Relaxed crystal structures

Ba3Al4O9 (C2), relaxed in r2SCAN:
{"group": "C2", "cell": {"a": 5.275, "b": 8.84, "c": 11.539, "beta": 102.46}, "sites": [["Ba", "2a", 0, 0.6667, 0], ["Ba", "4c", 0.1914, 0.6941, 0.3799], ["Al", "4c", 0.0843, 0.0047, 0.1543], ["Al", "4c", 0.1344, 0.3349, 0.2483], ["O", "2a", 0, -0.0153, 0], ["O", "4c", 0.2029, 0.2991, 0.4013], ["O", "4c", 0.2475, 0.1776, 0.1811], ["O", "4c", 0.8028, 0.9949, 0.212], ["O", "4c", 0.2961, 0.8545, 0.2021]]}

Ba3Be2Si2O9 (C2), relaxed in r2SCAN:
{"group": "C2", "cell": {"a": 5.059, "b": 8.357, "c": 11.262, "beta": 102.79}, "sites": [["Ba", "2a", 0, 0.6667, 0], ["Ba", "4c", 0.1895, 0.6932, 0.3738], ["Be", "4c", 0.082, 0.0077, 0.1424], ["Si", "4c", 0.1311, 0.3405, 0.2409], ["O", "2a", 0, 1.0029, 0], ["O", "4c", 0.1924, 0.3308, 0.3919], ["O", "4c", 0.2411, 0.1751, 0.194], ["O", "4c", 0.8093, 0.9887, 0.2065], ["O", "4c", 0.3055, 0.8607, 0.1931]]}

Ba3Ga4O9 (C2), relaxed in r2SCAN:
{"group": "C2", "cell": {"a": 5.38, "b": 9.137, "c": 11.713, "beta": 102.33}, "sites": [["Ba", "2a", 0, 0.6667, 0], ["Ba", "4c", 0.1825, 0.6903, 0.3808], ["Ga", "4c", 0.0688, 0.009, 0.1553], ["Ga", "4c", 0.1249, 0.3379, 0.2499], ["O", "2a", 0, 0.9565, 0], ["O", "4c", 0.2173, 0.281, 0.4033], ["O", "4c", 0.2244, 0.1887, 0.1631], ["O", "4c", 0.7686, 0.0105, 0.2084], ["O", "4c", 0.276, 0.8612, 0.2241]]}

Ba2Zn3Si2O9 (R3), relaxed in r2SCAN:
{"group": "R3", "cell": {"a": 5.118, "c": 30.096}, "sites": [["Ba", "3a", 0, 0, 0.0947], ["Ba", "3a", 0, 0, 0.2378], ["Zn", "3a", 0, 0, 0.9693], ["Zn", "3a", 0, 0, 0.3578], ["Zn", "3a", 0, 0, 0.4808], ["Si", "3a", 0, 0, 0.6746], ["Si", "3a", 0, 0, 0.8505], ["O", "3a", 0, 0, 0.7269], ["O", "3a", 0, 0, 0.9055], ["O", "3a", 0, 0, 0.4182], ["O", "9b", 0.378, 0.3571, -0.0131], ["O", "9b", 0.6828, 0.6455, 0.169]]}

Ba3Ga2Al2O9 (C2), relaxed in r2SCAN:
{"group": "C2", "cell": {"a": 5.324, "b": 8.978, "c": 11.637, "beta": 102.55}, "sites": [["Ba", "2a", 0, 0.6667, 0], ["Ba", "4c", 0.1888, 0.6902, 0.3781], ["Al", "4c", 0.0812, 0.0022, 0.1527], ["Ga", "4c", 0.1323, 0.3324, 0.2482], ["O", "2a", 0, 0.9797, 0], ["O", "4c", 0.2063, 0.2905, 0.4061], ["O", "4c", 0.2514, 0.1702, 0.1782], ["O", "4c", 0.8004, 0, 0.2092], ["O", "4c", 0.2792, 0.8498, 0.2027]]}
